Relaxed structures from a DFT study of Tl on Si's site at the single Shockley stacking fault (3,1) on (0001) in SiC (P63mc); 4H polytype

They can include metastable forms, forms that only their symmetry keeps from distorting, and reference structures, such as a clean host or a free molecule. Many lattices were held, and may come from another functional. Learned potentials proposed many of the starting structures, and made any amorphous part.

A periodic cell with the fault and a point defect at one site (144 C, 143 Si and 1 Tl atoms, charge -1), relaxed in r2SCAN:
288
Lattice="9.2277 -5.3276 0 0 10.6552 0 -1.538 -0.8879 30.2142" pbc="T T T"
Si 4.614 -2.664 0.001
Si 7.69 -2.664 0.001
Si 0.001 0 0.001
Si 3.076 0 0.001
Si 6.152 0 0.001
Si 1.539 2.664 0.001
Si 4.614 2.664 0.001
Si 7.69 2.664 0.001
Si 0 5.328 0.001
Si 3.076 5.327 0.001
Si 6.152 5.328 0.001
Si 1.538 7.992 0.001
C 4.614 -2.664 1.892
C 7.69 -2.664 1.892
C 0.001 0 1.892
C 3.076 0 1.892
C 6.152 0 1.892
C 1.539 2.664 1.892
C 4.614 2.664 1.892
C 7.69 2.664 1.892
C 0 5.328 1.892
C 3.076 5.327 1.892
C 6.152 5.328 1.892
C 1.538 7.991 1.892
Si 7.691 -4.44 2.516
Si 3.076 -1.776 2.516
Si 6.152 -1.776 2.516
Si 1.538 0.888 2.517
Si 4.614 0.888 2.516
Si 7.69 0.888 2.516
Si 0 3.552 2.516
Si 3.076 3.552 2.517
Si 6.152 3.552 2.516
Si 1.539 6.215 2.516
Si 4.614 6.215 2.516
Si 0 8.88 2.516
C 7.689 -4.441 4.397
C 3.075 -1.776 4.398
C 6.151 -1.776 4.397
C 1.537 0.887 4.399
C 4.613 0.887 4.399
C 7.688 0.887 4.398
C 0 3.551 4.398
C 3.075 3.551 4.399
C 6.151 3.551 4.399
C 1.538 6.215 4.397
C 4.613 6.215 4.398
C -0.001 8.879 4.397
Si 6.151 -3.552 5.029
Si 1.537 -0.888 5.033
Si 4.613 -0.888 5.033
Si 7.689 -0.889 5.032
Si -0.001 1.775 5.033
Si 3.075 1.775 5.034
Si 6.151 1.775 5.033
Si 1.537 4.439 5.033
Si 4.613 4.439 5.033
Si 7.688 4.439 5.032
Si -0.001 7.103 5.029
Si 3.075 7.103 5.032
C 6.151 -3.553 6.912
C 1.537 -0.889 6.92
C 4.613 -0.889 6.92
C 7.69 -0.889 6.918
C -0.001 1.775 6.92
C 3.075 1.775 6.921
C 6.151 1.775 6.92
C 1.537 4.439 6.92
C 4.613 4.439 6.92
C 7.688 4.438 6.918
C -0.001 7.103 6.912
C 3.075 7.104 6.918
Si 7.686 -4.44 7.545
Si 3.075 -1.776 7.55
Si 6.152 -1.779 7.545
Si 7.692 0.888 7.544
Si 0 3.551 7.55
Si 6.15 3.551 7.55
Si 1.535 6.217 7.544
Si 4.615 6.217 7.544
Si -0.002 8.876 7.545
Si 1.537 0.887 7.551
Si 4.613 0.887 7.551
Si 3.075 3.551 7.551
C 7.683 -4.44 9.421
C 3.076 -1.775 9.43
C 6.155 -1.782 9.421
C 1.535 0.886 9.431
C 4.616 0.886 9.431
C 7.696 0.887 9.421
C 0.001 3.551 9.43
C 3.076 3.554 9.431
C 6.15 3.551 9.43
C 1.534 6.22 9.421
C 4.617 6.22 9.421
C -0.003 8.873 9.421
Si 4.616 -2.661 10.066
Si 7.692 -2.668 10.066
Si -0.013 -0.008 10.052
Si 3.076 0 10.071
Si 6.164 -0.008 10.052
Si 1.538 2.663 10.071
Si 4.613 2.663 10.071
Si 7.688 2.66 10.066
Si 0.004 5.327 10.066
Si 3.076 5.342 10.052
Si 6.148 5.327 10.066
Si 1.536 7.994 10.066
C -0.028 -0.017 11.92
C 6.181 -0.017 11.919
C 3.077 5.36 11.919
C 4.618 -2.655 11.955
C 7.696 -2.672 11.955
C 3.076 0.002 11.958
C 1.541 2.662 11.958
C 4.612 2.662 11.958
C 7.684 2.655 11.955
C 0.01 5.326 11.955
C 6.142 5.326 11.955
C 1.535 8 11.955
Si 7.682 -4.449 12.585
Si 3.077 -1.768 12.589
Si 6.164 -1.779 12.585
Si 1.502 0.867 12.563
Si 4.651 0.867 12.563
Si 7.699 0.879 12.585
Si 0.007 3.548 12.589
Si 6.146 3.547 12.589
Si 3.076 3.593 12.564
Si 1.542 6.227 12.585
Si 4.611 6.227 12.585
Si -0.011 8.876 12.585
C 1.315 0.758 14.381
C 4.838 0.759 14.381
C 3.077 3.81 14.381
C 7.65 -4.453 14.474
C 3.077 -1.765 14.476
C 6.184 -1.804 14.475
C 7.731 0.875 14.474
C 0.011 3.546 14.476
C 6.143 3.546 14.476
C 1.53 6.257 14.474
C 4.625 6.257 14.474
C -0.03 8.85 14.474
Si 6.153 -3.552 15.098
Si 1.502 -0.912 15.089
Si 4.652 -0.912 15.089
Si 7.703 -0.895 15.099
Si -0.039 1.756 15.089
Tl 3.077 1.775 15.108
Si 6.192 1.756 15.089
Si 7.678 4.432 15.099
Si 1.536 4.484 15.089
Si 4.617 4.484 15.088
Si 0.001 7.103 15.099
Si 3.077 7.118 15.099
C 6.153 -3.551 16.996
C 1.539 -0.886 16.995
C 4.615 -0.886 16.995
C 7.692 -0.888 16.996
C 0.002 1.775 16.995
C 6.152 1.776 16.995
C 1.541 4.44 16.995
C 4.614 4.44 16.994
C 7.69 4.439 16.996
C 0.001 7.104 16.996
C 3.078 7.105 16.996
C 3.077 1.776 17.282
Si 4.616 -2.661 17.621
Si 7.693 -2.666 17.621
Si 0.003 0.001 17.622
Si 6.151 0.001 17.622
Si 7.689 2.662 17.621
Si 0.004 5.327 17.621
Si 3.077 5.326 17.622
Si 6.15 5.328 17.621
Si 1.538 7.994 17.621
Si 3.077 -0.01 17.67
Si 1.531 2.669 17.67
Si 4.624 2.669 17.67
C 4.616 -2.666 19.523
C 7.688 -2.663 19.524
C 0.004 0.002 19.527
C 6.15 0.002 19.527
C 7.694 2.665 19.524
C -0.001 5.33 19.523
C 3.077 5.325 19.527
C 6.155 5.33 19.524
C 1.538 7.989 19.524
C 3.077 -0.028 19.565
C 1.515 2.678 19.564
C 4.639 2.678 19.564
Si 6.153 -3.552 20.145
Si 7.689 -0.887 20.146
Si 3.077 1.776 20.141
Si 7.692 4.441 20.146
Si 0.001 7.104 20.145
Si 3.077 7.102 20.146
Si 1.537 -0.895 20.161
Si 4.617 -0.895 20.161
Si -0.006 1.778 20.161
Si 6.16 1.778 20.161
Si 1.534 4.446 20.161
Si 4.62 4.446 20.161
C 6.152 -3.552 22.046
C 7.692 -0.889 22.047
C 3.076 1.776 22.048
C 7.688 4.438 22.047
C 0 7.103 22.046
C 3.076 7.106 22.047
C 1.533 -0.891 22.057
C 4.62 -0.891 22.057
C -0.005 1.772 22.057
C 6.157 1.772 22.057
C 1.539 4.446 22.057
C 4.614 4.446 22.057
Si 4.615 -2.665 22.668
Si 7.689 -2.664 22.668
Si -0.003 -0.002 22.671
Si 3.076 0 22.664
Si 6.155 -0.002 22.671
Si 1.538 2.664 22.664
Si 4.614 2.664 22.664
Si 7.692 2.663 22.668
Si 0 5.329 22.668
Si 3.076 5.331 22.671
Si 6.152 5.329 22.668
Si 1.537 7.99 22.668
C 4.614 -2.665 24.559
C 7.689 -2.663 24.559
C -0.001 -0.001 24.561
C 3.076 -0.001 24.557
C 6.153 -0.001 24.561
C 1.538 2.664 24.557
C 4.614 2.664 24.557
C 7.691 2.664 24.559
C -0.001 5.328 24.559
C 3.076 5.329 24.561
C 6.153 5.328 24.559
C 1.538 7.99 24.559
Si 7.69 -4.439 25.185
Si 3.076 -1.776 25.183
Si 6.152 -1.776 25.185
Si 1.538 0.888 25.183
Si 4.614 0.888 25.183
Si 7.69 0.888 25.185
Si 0 3.552 25.183
Si 3.076 3.551 25.183
Si 6.152 3.552 25.183
Si 1.538 6.215 25.185
Si 4.615 6.215 25.185
Si 0.001 8.879 25.185
C 7.69 -4.44 27.08
C 3.076 -1.776 27.079
C 6.152 -1.776 27.08
C 1.538 0.888 27.078
C 4.614 0.888 27.078
C 7.69 0.888 27.08
C 0 3.552 27.078
C 3.076 3.551 27.078
C 6.152 3.552 27.079
C 1.538 6.215 27.08
C 4.614 6.215 27.08
C 0.001 8.879 27.08
Si 4.614 -2.664 27.699
Si 7.69 -2.664 27.699
Si 0.001 0 27.699
Si 3.076 0 27.698
Si 6.152 0 27.699
Si 1.538 2.664 27.698
Si 4.614 2.664 27.698
Si 7.69 2.664 27.699
Si 0 5.327 27.699
Si 3.076 5.327 27.699
Si 6.152 5.327 27.699
Si 1.538 7.991 27.699
C 4.614 -2.664 29.586
C 7.69 -2.664 29.586
C 0.001 0 29.586
C 3.076 0 29.586
C 6.152 0 29.586
C 1.539 2.664 29.586
C 4.614 2.664 29.586
C 7.69 2.664 29.586
C 0 5.328 29.586
C 3.076 5.327 29.586
C 6.152 5.328 29.586
C 1.539 7.992 29.586

A periodic cell with the fault and a point defect at one site (144 C, 143 Si and 1 Tl atoms, charge -1), relaxed in r2SCAN:
288
Lattice="9.2277 -5.3276 0 0 10.6552 0 -1.538 -0.8879 30.2142" pbc="T T T"
Si 7.689 -2.665 0.003
Si 3.076 -0.001 0.002
Si 6.152 -0.001 0.004
Si 1.538 2.662 0.002
Si 4.614 2.662 0.003
Si 7.69 2.662 0.003
Si 0 5.326 0.004
Si 3.076 5.326 0.004
Si 6.152 5.326 0.003
Si 1.538 7.99 0.003
Si 4.613 7.99 0.003
Si 0 10.654 0.003
C 4.614 -2.665 1.896
C 7.69 -2.665 1.896
C 0 -0.001 1.896
C 3.076 -0.001 1.895
C 6.152 -0.001 1.896
C 1.538 2.662 1.895
C 4.614 2.662 1.896
C 7.69 2.662 1.896
C 0 5.326 1.896
C 3.076 5.326 1.896
C 6.152 5.326 1.896
C 1.538 7.99 1.896
Si 7.69 -4.441 2.518
Si 3.076 -1.777 2.518
Si 6.152 -1.777 2.518
Si 1.538 0.886 2.518
Si 4.614 0.887 2.518
Si 7.69 0.887 2.518
Si 0 3.55 2.518
Si 3.076 3.55 2.518
Si 6.152 3.55 2.518
Si 1.538 6.214 2.518
Si 4.614 6.214 2.518
Si 0 8.878 2.518
C 7.69 -4.441 4.402
C 3.076 -1.777 4.402
C 6.152 -1.778 4.402
C 1.538 0.886 4.402
C 4.614 0.886 4.402
C 7.69 0.887 4.402
C 0 3.55 4.402
C 3.076 3.55 4.402
C 6.152 3.55 4.402
C 1.538 6.214 4.402
C 4.614 6.214 4.402
C 0 8.878 4.402
Si 6.152 -3.554 5.034
Si 1.538 -0.89 5.034
Si 4.614 -0.89 5.034
Si 7.69 -0.889 5.033
Si 0 1.774 5.034
Si 3.076 1.774 5.034
Si 6.152 1.774 5.033
Si 1.538 4.438 5.034
Si 4.614 4.438 5.033
Si 7.69 4.438 5.034
Si 0 7.102 5.034
Si 3.076 7.102 5.033
C 6.152 -3.553 6.923
C 1.538 -0.889 6.923
C 4.614 -0.89 6.922
C 7.69 -0.889 6.922
C 0 1.775 6.923
C 3.076 1.774 6.923
C 6.151 1.775 6.922
C 1.538 4.439 6.922
C 4.614 4.438 6.922
C 7.69 4.438 6.923
C 0 7.103 6.923
C 3.076 7.102 6.922
Si 3.076 -1.777 7.55
Si 6.153 -1.777 7.548
Si 4.614 0.886 7.548
Si 7.689 0.887 7.548
Si 0 3.551 7.55
Si 3.075 3.551 7.548
Si 6.151 3.55 7.55
Si 1.539 6.215 7.549
Si 4.614 6.213 7.548
Si 7.69 -4.441 7.55
Si 1.538 0.887 7.55
Si 0 8.878 7.55
C 7.691 -4.441 9.431
C 3.078 -1.777 9.431
C 6.154 -1.776 9.428
C 1.538 0.887 9.431
C 4.614 0.885 9.428
C 7.689 0.888 9.428
C 0.001 3.553 9.431
C 3.075 3.552 9.428
C 6.151 3.55 9.431
C 1.54 6.216 9.428
C 4.615 6.213 9.428
C 0.001 8.879 9.431
Si 4.619 -2.667 10.062
Si 7.691 -2.664 10.066
Si 0.001 -0.001 10.069
Si 3.077 -0.001 10.066
Si 6.153 -0.001 10.067
Si 1.539 2.663 10.066
Si 4.61 2.661 10.062
Si 7.691 2.663 10.066
Si 0.001 5.332 10.062
Si 3.077 5.327 10.067
Si 6.153 5.327 10.066
Si 1.539 7.991 10.066
C 4.626 -2.67 11.944
C 4.605 2.658 11.944
C 0.002 5.339 11.944
C 7.694 -2.663 11.951
C 0.002 0 11.955
C 3.077 -0.002 11.951
C 6.153 0 11.956
C 1.537 2.664 11.951
C 7.69 2.666 11.951
C 3.078 5.328 11.956
C 6.154 5.325 11.951
C 1.541 7.993 11.951
Si 7.692 -4.44 12.588
Si 3.091 -1.783 12.569
Si 6.158 -1.778 12.585
Si 1.539 0.888 12.588
Si 4.611 0.885 12.585
Si 7.691 0.893 12.585
Si 3.073 3.55 12.585
Si 6.14 3.544 12.569
Si 0.002 3.567 12.569
Si 1.54 6.221 12.585
Si 4.62 6.213 12.585
Si 0.002 8.88 12.588
C 3.105 -1.791 14.431
C 6.127 3.537 14.431
C 0.002 3.583 14.431
C 7.694 -4.441 14.469
C 6.163 -1.778 14.468
C 1.537 0.887 14.469
C 4.609 0.882 14.468
C 7.689 0.898 14.468
C 3.069 3.55 14.468
C 1.542 6.225 14.468
C 4.623 6.209 14.468
C 0.002 8.883 14.469
Si 6.161 -3.556 15.104
Si 1.575 -0.908 15.077
Si 4.624 -0.896 15.098
Si 7.695 -0.876 15.098
Si 0.002 1.817 15.077
Si 3.07 1.772 15.104
Si 6.142 1.774 15.098
Si 4.608 4.432 15.098
Si 7.656 4.42 15.077
Si 1.536 4.451 15.098
Si 0.002 7.113 15.104
Si 3.089 7.101 15.098
C 1.764 -1.017 16.894
C 0.001 2.036 16.894
C 7.466 4.31 16.893
C 6.165 -3.558 16.992
C 4.657 -0.901 16.987
C 7.682 -0.845 16.987
C 6.12 1.747 16.987
C 3.065 1.769 16.991
C 4.573 4.426 16.987
C 1.548 4.483 16.987
C 0.001 7.118 16.992
C 3.11 7.075 16.987
Si 4.629 -2.672 17.616
Si 7.693 -2.617 17.607
Tl 0.001 0 17.622
Si 3.116 -0.024 17.607
Si 6.153 0 17.616
Si 7.65 2.643 17.607
Si 1.537 2.71 17.607
Si 4.601 2.656 17.616
Si 0.002 5.344 17.616
Si 3.077 5.328 17.616
Si 6.114 5.303 17.607
Si 1.58 7.97 17.607
C 4.618 -2.666 19.518
C 7.696 -2.662 19.517
C 3.075 -0.005 19.516
C 6.153 0 19.518
C 1.533 2.665 19.516
C 4.612 2.662 19.518
C 7.687 2.668 19.517
C 0.001 5.331 19.518
C 3.077 5.328 19.518
C 6.154 5.322 19.517
C 1.543 7.996 19.517
C 0.001 0 19.797
Si 6.159 -3.555 20.139
Si 4.614 -0.888 20.143
Si 7.691 -0.888 20.143
Si 3.07 1.772 20.139
Si 6.152 1.776 20.143
Si 1.538 4.44 20.143
Si 4.615 4.439 20.143
Si 0.001 7.111 20.139
Si 3.077 7.104 20.143
Si 1.547 -0.893 20.195
Si 0.001 1.786 20.195
Si 7.682 4.435 20.195
C 6.156 -3.555 22.046
C 4.617 -0.89 22.046
C 7.689 -0.885 22.046
C 3.072 1.773 22.046
C 6.148 1.773 22.045
C 1.538 4.443 22.045
C 4.61 4.437 22.045
C 0 7.108 22.046
C 3.079 7.1 22.046
C 1.561 -0.902 22.088
C 0 1.802 22.088
C 7.667 4.426 22.088
Si 4.617 -2.666 22.662
Si 7.688 -2.657 22.677
Si 0 -0.001 22.662
Si 3.083 -0.003 22.677
Si 6.152 -0.001 22.663
Si 1.54 2.671 22.677
Si 4.611 2.661 22.662
Si 7.684 2.658 22.677
Si 0 5.33 22.662
Si 3.076 5.327 22.663
Si 6.144 5.325 22.677
Si 1.543 7.985 22.677
C 4.612 -2.664 24.558
C 7.684 -2.662 24.567
C -0.001 -0.001 24.562
C 3.08 0.002 24.567
C 6.151 -0.001 24.559
C 1.542 2.666 24.567
C 4.614 2.663 24.558
C 7.689 2.657 24.567
C -0.001 5.326 24.558
C 3.075 5.326 24.559
C 6.146 5.329 24.567
C 1.538 7.984 24.567
Si 7.689 -4.44 25.185
Si 3.075 -1.777 25.185
Si 6.148 -1.776 25.187
Si 1.538 0.887 25.185
Si 4.616 0.889 25.187
Si 7.69 0.884 25.187
Si -0.001 3.551 25.185
Si 3.078 3.552 25.187
Si 6.151 3.551 25.185
Si 1.537 6.211 25.187
Si 4.611 6.216 25.187
Si 0 8.878 25.185
C 7.689 -4.441 27.083
C 3.075 -1.777 27.083
C 6.149 -1.776 27.084
C 1.538 0.887 27.083
C 4.615 0.888 27.084
C 7.69 0.884 27.084
C 0 3.55 27.083
C 3.077 3.551 27.084
C 6.151 3.55 27.082
C 1.537 6.212 27.084
C 4.612 6.216 27.084
C 0 8.877 27.083
Si 4.612 -2.665 27.702
Si 7.689 -2.665 27.7
Si 0 -0.002 27.7
Si 3.076 -0.001 27.7
Si 6.151 -0.001 27.703
Si 1.538 2.662 27.7
Si 4.614 2.663 27.702
Si 7.69 2.662 27.7
Si 0 5.325 27.702
Si 3.076 5.326 27.702
Si 6.151 5.327 27.7
Si 1.537 7.989 27.7
C 4.613 -2.665 29.591
C 7.689 -2.665 29.589
C 0 -0.001 29.589
C 3.076 -0.001 29.59
C 6.152 -0.002 29.591
C 1.538 2.663 29.59
C 4.614 2.662 29.59
C 7.69 2.662 29.59
C 0 5.326 29.591
C 3.076 5.326 29.591
C 6.151 5.326 29.589
C 1.538 7.99 29.589

A periodic cell with the fault and a point defect at one site (144 C, 143 Si and 1 Tl atoms, charge -1), relaxed in r2SCAN:
288
Lattice="9.2277 -5.3276 0 0 10.6552 0 -1.538 -0.8879 30.2142" pbc="T T T"
Si 4.614 -2.665 -0.002
Si 7.69 -2.665 -0.002
Si 0.001 -0.001 -0.001
Si 3.076 -0.001 -0.001
Si 6.152 -0.001 -0.002
Si 1.539 2.663 -0.001
Si 4.614 2.663 -0.002
Si 7.691 2.663 -0.002
Si 0.001 5.327 -0.002
Si 3.077 5.327 -0.002
Si 6.153 5.327 -0.002
Si 1.538 7.991 -0.002
C 4.614 -2.664 1.886
C 7.69 -2.665 1.887
C 0 -0.001 1.888
C 3.076 -0.001 1.888
C 6.152 0 1.886
C 1.538 2.663 1.888
C 4.614 2.663 1.887
C 7.691 2.663 1.886
C 0 5.326 1.886
C 3.076 5.326 1.886
C 6.153 5.327 1.886
C 1.538 7.99 1.887
Si 7.69 -4.44 2.514
Si 3.076 -1.777 2.514
Si 6.151 -1.776 2.512
Si 1.538 0.887 2.515
Si 4.614 0.887 2.514
Si 7.69 0.887 2.512
Si 0 3.551 2.514
Si 3.076 3.551 2.514
Si 6.152 3.551 2.512
Si 1.538 6.214 2.512
Si 4.614 6.215 2.511
Si 0 8.878 2.514
C 7.688 -4.44 4.395
C 3.074 -1.777 4.394
C 6.15 -1.776 4.391
C 1.537 0.887 4.395
C 4.613 0.887 4.394
C 7.689 0.887 4.39
C -0.002 3.551 4.394
C 3.076 3.551 4.395
C 6.152 3.551 4.391
C 1.537 6.213 4.391
C 4.613 6.214 4.39
C -0.001 8.878 4.394
Si 6.149 -3.551 5.027
Si 1.537 -0.888 5.032
Si 4.613 -0.889 5.029
Si 7.686 -0.888 5.027
Si 0 1.774 5.032
Si 3.074 1.774 5.032
Si 6.153 1.776 5.027
Si 1.537 4.439 5.029
Si 4.615 4.439 5.027
Si 7.688 4.438 5.029
Si -0.001 7.1 5.027
Si 3.074 7.1 5.027
C 6.146 -3.549 6.91
C 1.537 -0.889 6.917
C 4.612 -0.889 6.914
C 7.683 -0.887 6.91
C -0.002 1.775 6.917
C 3.075 1.775 6.917
C 6.155 1.779 6.91
C 1.537 4.438 6.914
C 4.618 4.441 6.91
C 7.689 4.439 6.914
C 0 7.097 6.91
C 3.074 7.097 6.91
Si 7.682 -4.436 7.539
Si 3.074 -1.784 7.539
Si 6.148 -1.775 7.547
Si 4.619 0.891 7.539
Si 7.689 0.887 7.544
Si -0.008 3.554 7.539
Si 3.082 3.555 7.539
Si 6.153 3.552 7.547
Si 1.537 6.212 7.547
Si 4.613 6.215 7.544
Si -0.001 8.871 7.539
Si 1.537 0.887 7.561
C 7.674 -4.433 9.408
C 3.077 -1.792 9.408
C 6.149 -1.775 9.431
C 1.537 0.888 9.449
C 4.629 0.894 9.408
C 7.689 0.888 9.424
C -0.014 3.562 9.408
C 3.088 3.562 9.408
C 6.153 3.553 9.431
C 1.537 6.213 9.431
C 4.613 6.215 9.424
C -0.003 8.863 9.408
Si -0.035 -0.02 10.044
Si 3.11 -0.02 10.044
Si 1.537 2.703 10.044
Si 4.615 -2.669 10.068
Si 7.691 -2.665 10.06
Si 6.157 0.001 10.068
Si 4.611 2.663 10.06
Si 7.687 2.658 10.068
Si -0.004 5.332 10.068
Si 3.079 5.332 10.068
Si 6.145 5.329 10.069
Si 1.537 7.994 10.06
C -0.223 -0.128 11.865
C 3.299 -0.128 11.865
C 1.538 2.922 11.865
C 4.641 -2.694 11.963
C 7.698 -2.668 11.956
C 6.192 -0.008 11.963
C 7.662 2.633 11.963
C 4.605 2.659 11.956
C 6.111 5.32 11.963
C -0.013 5.367 11.963
C 3.089 5.367 11.962
C 1.538 8.002 11.956
Si 7.652 -4.457 12.572
Si 3.11 -1.799 12.572
Si 6.161 -1.781 12.58
Tl 1.538 0.888 12.629
Si 4.652 0.871 12.572
Si 7.69 0.888 12.589
Si 6.142 3.547 12.58
Si -0.004 3.593 12.572
Si 3.08 3.594 12.572
Si 1.538 6.227 12.579
Si 4.614 6.216 12.589
Si -0.034 8.856 12.572
C 7.692 -4.438 14.48
C 3.075 -1.774 14.48
C 6.153 -1.776 14.479
C 4.613 0.889 14.48
C 7.69 0.889 14.486
C 0.001 3.551 14.48
C 3.076 3.551 14.48
C 6.151 3.552 14.479
C 1.538 6.218 14.478
C 4.614 6.216 14.486
C 0.002 8.881 14.48
C 1.539 0.889 14.789
Si 6.154 -3.551 15.103
Si 4.612 -0.886 15.1
Si 7.691 -0.889 15.103
Si 6.15 1.776 15.103
Si 1.538 4.438 15.099
Si 4.613 4.439 15.103
Si 7.692 4.442 15.1
Si 0.001 7.106 15.103
Si 3.075 7.106 15.103
Si 1.538 -0.899 15.158
Si -0.01 1.783 15.158
Si 3.087 1.783 15.158
C 6.15 -3.548 17.002
C 1.539 -0.915 17.047
C 4.613 -0.886 17
C 7.687 -0.887 17.002
C -0.024 1.79 17.047
C 3.101 1.791 17.047
C 6.155 1.78 17.002
C 1.539 4.439 17
C 4.618 4.441 17.002
C 7.692 4.441 17
C 0.002 7.101 17.002
C 3.075 7.101 17.002
Si 4.611 -2.663 17.624
Si 7.678 -2.656 17.647
Si 0 0 17.638
Si 3.077 0.001 17.638
Si 6.151 0.004 17.624
Si 1.538 2.666 17.638
Si 4.626 2.672 17.647
Si 7.694 2.665 17.624
Si -0.001 5.326 17.624
Si 3.078 5.326 17.624
Si 6.154 5.331 17.624
Si 1.539 7.978 17.647
C 4.612 -2.663 19.525
C 7.681 -2.658 19.54
C -0.001 0 19.535
C 3.078 0 19.535
C 6.151 0.003 19.525
C 1.538 2.666 19.535
C 4.623 2.669 19.54
C 7.693 2.664 19.525
C -0.001 5.326 19.525
C 3.078 5.326 19.525
C 6.154 5.331 19.525
C 1.538 7.982 19.54
Si 6.148 -3.55 20.153
Si 1.538 -0.891 20.152
Si 4.615 -0.888 20.151
Si 7.687 -0.885 20.153
Si -0.002 1.778 20.152
Si 3.079 1.778 20.152
Si 6.156 1.778 20.153
Si 1.538 4.441 20.151
Si 4.617 4.443 20.153
Si 7.69 4.44 20.151
Si -0.001 7.1 20.153
Si 3.077 7.1 20.153
C 6.15 -3.553 22.049
C 1.538 -0.889 22.048
C 4.615 -0.889 22.048
C 7.689 -0.886 22.049
C -0.001 1.776 22.048
C 3.076 1.776 22.048
C 6.153 1.775 22.049
C 1.538 4.441 22.048
C 4.614 4.441 22.049
C 7.688 4.439 22.048
C -0.002 7.102 22.049
C 3.077 7.102 22.049
Si 4.614 -2.664 22.668
Si 7.689 -2.664 22.666
Si -0.001 0 22.665
Si 3.076 -0.001 22.665
Si 6.152 0 22.668
Si 1.538 2.664 22.665
Si 4.614 2.664 22.666
Si 7.69 2.663 22.668
Si 0 5.328 22.668
Si 3.076 5.328 22.668
Si 6.151 5.327 22.668
Si 1.538 7.99 22.666
C 4.614 -2.664 24.556
C 7.689 -2.664 24.554
C 0 -0.001 24.554
C 3.076 -0.001 24.554
C 6.151 -0.001 24.556
C 1.538 2.663 24.554
C 4.614 2.663 24.554
C 7.69 2.663 24.556
C 0 5.327 24.556
C 3.076 5.327 24.555
C 6.152 5.327 24.555
C 1.538 7.99 24.554
Si 7.69 -4.44 25.182
Si 3.076 -1.776 25.182
Si 6.152 -1.777 25.183
Si 1.538 0.887 25.181
Si 4.613 0.887 25.182
Si 7.69 0.887 25.183
Si 0 3.551 25.182
Si 3.076 3.551 25.182
Si 6.152 3.551 25.183
Si 1.538 6.215 25.183
Si 4.614 6.215 25.183
Si 0 8.879 25.182
C 7.69 -4.44 27.075
C 3.076 -1.777 27.075
C 6.152 -1.777 27.075
C 1.538 0.887 27.074
C 4.614 0.887 27.075
C 7.69 0.887 27.075
C 0 3.551 27.075
C 3.076 3.551 27.074
C 6.152 3.551 27.075
C 1.538 6.215 27.075
C 4.614 6.215 27.075
C 0 8.879 27.075
Si 4.614 -2.665 27.697
Si 7.69 -2.665 27.697
Si 0 -0.001 27.697
Si 3.076 -0.001 27.697
Si 6.152 -0.001 27.697
Si 1.538 2.663 27.697
Si 4.614 2.663 27.697
Si 7.69 2.663 27.697
Si 0 5.327 27.697
Si 3.076 5.327 27.697
Si 6.152 5.327 27.697
Si 1.538 7.991 27.697
C 4.614 -2.664 29.581
C 7.691 -2.665 29.581
C 0.001 -0.001 29.581
C 3.076 -0.001 29.581
C 6.152 -0.001 29.581
C 1.539 2.663 29.581
C 4.615 2.663 29.581
C 7.691 2.663 29.581
C 0.001 5.327 29.581
C 3.077 5.327 29.581
C 6.153 5.327 29.581
C 1.538 7.991 29.581
